Relaxed surfaces of BrLiNi6I12 (R-3)

Miller indices refer to the conventional cell with roughly a = 14.2 Å, c = 9.7 Å. A slab's termination, or an adsorbate's site, needn't be the most stable one. Unless it was free, the lattice is the bulk crystal's, which may come from another functional.

A (02-21) slab (4 Br, 48 I, 4 Li and 24 Ni atoms), relaxed in r2SCAN+rVV10 with the first 34 atoms held:
80
Lattice="10.4722 0 0 -1.8129 20.8657 0 0 0 24.6797" pbc="T T F"
Ni 3.648 3.985 10.148
Ni 2.742 14.418 10.148
I 9.608 2.093 10.277
I 8.702 12.526 10.277
I -0.13 9.095 10.628
I -1.037 19.528 10.628
Ni 5.912 7.117 10.867
Ni 5.005 17.55 10.867
I 1.599 5.264 11.285
I 0.693 15.697 11.285
I 3.076 1.728 11.413
Ni 7.485 3.403 11.352
I 2.17 12.16 11.413
Ni 6.579 13.835 11.352
I 3.837 8.33 11.962
I 2.93 18.763 11.962
Br 5.236 4.801 12.34
Br 4.33 15.234 12.34
I 6.636 1.272 12.717
I 5.729 11.705 12.717
Ni 2.987 6.199 13.328
I 7.396 7.874 13.267
Ni 2.08 16.632 13.328
I 6.489 18.307 13.267
I 8.873 4.338 13.395
I 7.967 14.771 13.395
Ni 4.56 2.484 13.812
Ni 3.654 12.917 13.812
I 0.13 0.506 14.052
I -0.776 10.939 14.052
I 0.864 7.509 14.402
I -0.043 17.942 14.402
Ni 6.824 5.617 14.532
Ni 5.917 16.05 14.532
I 0.122 6.916 7.23
I -0.913 17.22 7.213
Br 10.13 0.051 7.351
I 2.22 3.068 8.089
I 2.836 9.884 8.074
I 1.298 13.426 8.102
I 1.801 20.346 8.113
Ni 8.239 1.034 8.497
Ni 8.019 18.658 8.63
I 4.485 6.067 8.822
Ni 8.991 7.915 8.81
I 3.519 16.565 8.844
I 6.24 2.593 9.054
I 6.657 9.119 9.087
I 5.146 13.177 9.139
Li 0.927 17.956 9.138
Ni 1.635 0.772 9.232
I 5.619 19.569 9.195
Ni 1.013 11.142 9.316
Li 2.064 7.558 9.399
I 8.078 5.827 10.048
I 7.163 16.317 10.036
Ni 6.483 11.328 10.291
Ni 2.176 19.14 14.388
I 2.394 3.775 14.632
I 1.496 14.151 14.644
Li 8.409 2.044 15.281
Ni 8.837 8.829 15.448
Ni 7.646 19.326 15.364
I 3.04 10.899 15.486
Li 7.732 12.512 15.542
I 3.513 17.29 15.54
I 3.815 0.483 15.593
I 4.232 7.009 15.625
I 5.14 13.902 15.835
Ni 1.481 1.687 15.869
I 5.987 3.535 15.857
Ni 0.64 11.809 16.05
Ni 2.233 8.568 16.182
I 8.252 6.534 16.591
I 6.859 10.121 16.566
I 7.362 17.042 16.578
I 5.823 20.583 16.606
Br 0.342 9.551 17.329
I -0.122 2.686 17.45
I -0.9 13.248 17.467

A (02-21) slab with CO added as an adsorbate (4 Br, 1 C, 48 I, 4 Li, 24 Ni and 1 O atoms), relaxed in r2SCAN+rVV10 with the first 53 atoms held:
82
Lattice="10.4722 0 0 -1.8129 20.8657 0 0 0 24.6797" pbc="T T F"
I 0.122 6.916 5.98
I -0.913 17.22 5.963
Br 10.13 0.051 6.101
I 2.22 3.068 6.839
I 2.836 9.884 6.824
I 1.298 13.426 6.852
I 1.801 20.346 6.863
Ni 8.239 1.034 7.247
Ni 8.019 18.658 7.38
I 4.485 6.067 7.572
Ni 8.991 7.915 7.56
I 3.519 16.565 7.594
I 6.24 2.593 7.804
I 6.657 9.119 7.837
I 5.146 13.177 7.889
Li 0.927 17.956 7.888
I 5.619 19.569 7.945
Ni 1.635 0.772 7.982
Li 2.064 7.558 8.149
Ni 1.013 11.142 8.066
I 8.078 5.827 8.798
I 7.163 16.317 8.786
Ni 3.648 3.985 8.898
Ni 2.742 14.418 8.898
I 9.608 2.093 9.027
Ni 6.483 11.328 9.041
I 8.702 12.526 9.027
I -0.13 9.095 9.378
I -1.037 19.528 9.378
Ni 5.912 7.117 9.617
Ni 5.005 17.55 9.617
I 1.599 5.264 10.035
I 0.693 15.697 10.035
Ni 7.485 3.403 10.102
Ni 6.579 13.835 10.102
I 3.076 1.728 10.163
I 2.17 12.16 10.163
I 3.837 8.33 10.712
I 2.93 18.763 10.712
Br 5.236 4.801 11.09
Br 4.33 15.234 11.09
I 6.636 1.272 11.467
I 5.729 11.705 11.467
I 7.396 7.874 12.017
I 6.489 18.307 12.017
I 8.873 4.338 12.145
Ni 2.987 6.199 12.078
I 7.967 14.771 12.145
Ni 2.08 16.632 12.078
Ni 4.56 2.484 12.562
Ni 3.654 12.917 12.562
I 0.13 0.506 12.802
I -0.776 10.939 12.802
I 0.75 7.404 12.943
Ni 2.068 19.074 13.113
I -0.1 17.796 13.239
Ni 6.966 5.647 13.345
Ni 5.915 16.071 13.301
I 2.405 3.773 13.386
I 1.49 14.132 13.396
Li 8.383 1.989 14.016
Ni 8.845 8.849 14.217
I 3.014 10.842 14.175
I 3.815 0.448 14.292
Li 7.735 12.518 14.299
I 3.489 17.29 14.283
Ni 7.86 19.251 14.278
I 4.157 7.013 14.379
Ni 1.492 1.691 14.597
I 6.008 3.551 14.611
I 5.119 13.883 14.577
Ni 2.098 8.502 14.771
Ni 0.652 11.808 14.778
I 6.838 10.128 15.307
I 5.807 20.505 15.308
I 8.293 6.56 15.396
I 7.27 16.897 15.396
C -1.533 19.615 15.753
Br 0.274 9.492 15.994
I -0.143 2.669 16.166
I -0.879 13.217 16.231
O -0.944 19.768 16.708

A (02-21) slab with CO added as an adsorbate (4 Br, 1 C, 48 I, 4 Li, 24 Ni and 1 O atoms, net moment 2 μB), relaxed in r2SCAN+rVV10 with the first 53 atoms held:
82
Lattice="10.4722 0 0 -1.8129 20.8657 0 0 0 24.6797" pbc="T T F"
I 0.122 6.916 5.98
I -0.913 17.22 5.963
Br 10.13 0.051 6.101
I 2.22 3.068 6.839
I 2.836 9.884 6.824
I 1.298 13.426 6.852
I 1.801 20.346 6.863
Ni 8.239 1.034 7.247
Ni 8.019 18.658 7.38
I 4.485 6.067 7.572
Ni 8.991 7.915 7.56
I 3.519 16.565 7.594
I 6.24 2.593 7.804
I 6.657 9.119 7.837
I 5.146 13.177 7.889
Li 0.927 17.956 7.888
I 5.619 19.569 7.945
Ni 1.635 0.772 7.982
Li 2.064 7.558 8.149
Ni 1.013 11.142 8.066
I 8.078 5.827 8.798
I 7.163 16.317 8.786
Ni 3.648 3.985 8.898
Ni 2.742 14.418 8.898
I 9.608 2.093 9.027
Ni 6.483 11.328 9.041
I 8.702 12.526 9.027
I -0.13 9.095 9.378
I -1.037 19.528 9.378
Ni 5.912 7.117 9.617
Ni 5.005 17.55 9.617
I 1.599 5.264 10.035
I 0.693 15.697 10.035
Ni 7.485 3.403 10.102
Ni 6.579 13.835 10.102
I 3.076 1.728 10.163
I 2.17 12.16 10.163
I 3.837 8.33 10.712
I 2.93 18.763 10.712
Br 5.236 4.801 11.09
Br 4.33 15.234 11.09
I 6.636 1.272 11.467
I 5.729 11.705 11.467
I 7.396 7.874 12.017
I 6.489 18.307 12.017
I 8.873 4.338 12.145
Ni 2.987 6.199 12.078
I 7.967 14.771 12.145
Ni 2.08 16.632 12.078
Ni 4.56 2.484 12.562
Ni 3.654 12.917 12.562
I 0.13 0.506 12.802
I -0.776 10.939 12.802
Ni 2.15 19.088 13.138
I 0.837 7.413 13.151
Ni 6.993 5.64 13.325
Ni 5.947 16.091 13.35
I -0.022 17.831 13.264
I 2.382 3.74 13.371
I 1.51 14.17 13.39
Li 8.415 2.042 14.037
I 2.993 10.85 14.028
Ni 7.622 19.351 14.12
Ni 8.814 8.859 14.207
I 3.827 0.459 14.31
Li 7.746 12.537 14.319
I 3.547 17.286 14.298
I 4.119 6.959 14.396
Ni 1.496 1.658 14.624
I 5.994 3.583 14.599
I 5.152 13.914 14.599
Ni 0.705 11.822 14.72
Ni 2.084 8.252 15.156
I 6.822 10.132 15.316
I 8.248 6.567 15.4
I 7.371 17.09 15.377
I 5.802 20.614 15.36
Br 0.201 9.456 15.963
I -0.091 2.679 16.215
I -0.829 13.153 16.25
C 2.923 8.562 16.668
O 3.452 8.755 17.652

A (02-21) slab with CO added as an adsorbate (4 Br, 1 C, 48 I, 4 Li, 24 Ni and 1 O atoms), relaxed in r2SCAN+rVV10 with the first 53 atoms held:
82
Lattice="10.4722 0 0 -1.8129 20.8657 0 0 0 24.6797" pbc="T T F"
I 0.122 6.916 5.98
I -0.913 17.22 5.963
Br 10.13 0.051 6.101
I 2.22 3.068 6.839
I 2.836 9.884 6.824
I 1.298 13.426 6.852
I 1.801 20.346 6.863
Ni 8.239 1.034 7.247
Ni 8.019 18.658 7.38
I 4.485 6.067 7.572
Ni 8.991 7.915 7.56
I 3.519 16.565 7.594
I 6.24 2.593 7.804
I 6.657 9.119 7.837
I 5.146 13.177 7.889
Li 0.927 17.956 7.888
I 5.619 19.569 7.945
Ni 1.635 0.772 7.982
Li 2.064 7.558 8.149
Ni 1.013 11.142 8.066
I 8.078 5.827 8.798
I 7.163 16.317 8.786
Ni 3.648 3.985 8.898
Ni 2.742 14.418 8.898
I 9.608 2.093 9.027
Ni 6.483 11.328 9.041
I 8.702 12.526 9.027
I -0.13 9.095 9.378
I -1.037 19.528 9.378
Ni 5.912 7.117 9.617
Ni 5.005 17.55 9.617
I 1.599 5.264 10.035
I 0.693 15.697 10.035
Ni 7.485 3.403 10.102
Ni 6.579 13.835 10.102
I 3.076 1.728 10.163
I 2.17 12.16 10.163
I 3.837 8.33 10.712
I 2.93 18.763 10.712
Br 5.236 4.801 11.09
Br 4.33 15.234 11.09
I 6.636 1.272 11.467
I 5.729 11.705 11.467
I 7.396 7.874 12.017
I 6.489 18.307 12.017
I 8.873 4.338 12.145
Ni 2.987 6.199 12.078
I 7.967 14.771 12.145
Ni 2.08 16.632 12.078
Ni 4.56 2.484 12.562
Ni 3.654 12.917 12.562
I 0.13 0.506 12.802
I -0.776 10.939 12.802
I 0.748 7.405 12.94
Ni 2.14 19.09 13.132
Ni 6.975 5.657 13.344
Ni 5.945 16.092 13.344
I -0.025 17.821 13.266
I 2.397 3.76 13.39
I 1.504 14.142 13.399
Li 8.423 2.059 14.066
Ni 7.612 19.357 14.123
Ni 8.844 8.853 14.218
I 3.013 10.857 14.187
I 3.829 0.459 14.298
Li 7.73 12.519 14.295
I 3.539 17.287 14.294
I 4.143 7.019 14.384
Ni 1.503 1.663 14.624
I 6.004 3.575 14.603
I 5.146 13.902 14.595
Ni 2.091 8.515 14.764
Ni 0.645 11.819 14.78
I 6.836 10.129 15.307
I 8.3 6.564 15.399
I 7.358 17.086 15.373
I 5.796 20.612 15.37
Br 0.269 9.505 15.993
I -0.099 2.666 16.211
I -0.888 13.24 16.219
C 4.732 1.921 17.743
O 5.684 2.01 18.339

A (02-21) slab (4 Br, 48 I, 4 Li and 24 Ni atoms), relaxed in r2SCAN+rVV10 with the first 53 atoms held:
80
Lattice="10.4722 0 0 -1.8129 20.8657 0 0 0 24.6797" pbc="T T F"
I 0.122 6.916 5.98
I -0.913 17.22 5.963
Br 10.13 0.051 6.101
I 2.22 3.068 6.839
I 2.836 9.884 6.824
I 1.298 13.426 6.852
I 1.801 20.346 6.863
Ni 8.239 1.034 7.247
Ni 8.019 18.658 7.38
I 4.485 6.067 7.572
Ni 8.991 7.915 7.56
I 3.519 16.565 7.594
I 6.24 2.593 7.804
I 6.657 9.119 7.837
I 5.146 13.177 7.889
Li 0.927 17.956 7.888
I 5.619 19.569 7.945
Ni 1.635 0.772 7.982
Li 2.064 7.558 8.149
Ni 1.013 11.142 8.066
I 8.078 5.827 8.798
I 7.163 16.317 8.786
Ni 3.648 3.985 8.898
Ni 2.742 14.418 8.898
I 9.608 2.093 9.027
Ni 6.483 11.328 9.041
I 8.702 12.526 9.027
I -0.13 9.095 9.378
I -1.037 19.528 9.378
Ni 5.912 7.117 9.617
Ni 5.005 17.55 9.617
I 1.599 5.264 10.035
I 0.693 15.697 10.035
Ni 7.485 3.403 10.102
Ni 6.579 13.835 10.102
I 3.076 1.728 10.163
I 2.17 12.16 10.163
I 3.837 8.33 10.712
I 2.93 18.763 10.712
Br 5.236 4.801 11.09
Br 4.33 15.234 11.09
I 6.636 1.272 11.467
I 5.729 11.705 11.467
I 7.396 7.874 12.017
I 6.489 18.307 12.017
I 8.873 4.338 12.145
Ni 2.987 6.199 12.078
I 7.967 14.771 12.145
Ni 2.08 16.632 12.078
Ni 4.56 2.484 12.562
Ni 3.654 12.917 12.562
I 0.13 0.506 12.802
I -0.776 10.939 12.802
I 0.747 7.405 12.938
Ni 2.126 19.086 13.13
Ni 6.974 5.654 13.346
Ni 5.946 16.09 13.341
I -0.036 17.817 13.269
I 2.396 3.761 13.387
I 1.503 14.141 13.399
Li 8.415 2.056 14.061
Ni 7.629 19.346 14.119
Ni 8.842 8.852 14.217
I 3.015 10.858 14.191
I 3.831 0.459 14.3
Li 7.729 12.519 14.296
I 3.535 17.29 14.292
I 4.141 7.018 14.383
Ni 1.502 1.664 14.617
I 6.003 3.571 14.608
I 5.145 13.903 14.594
Ni 2.09 8.517 14.76
Ni 0.645 11.818 14.78
I 6.835 10.129 15.306
I 8.299 6.564 15.399
I 7.36 17.077 15.373
I 5.811 20.601 15.364
Br 0.268 9.504 15.991
I -0.093 2.663 16.211
I -0.888 13.238 16.221
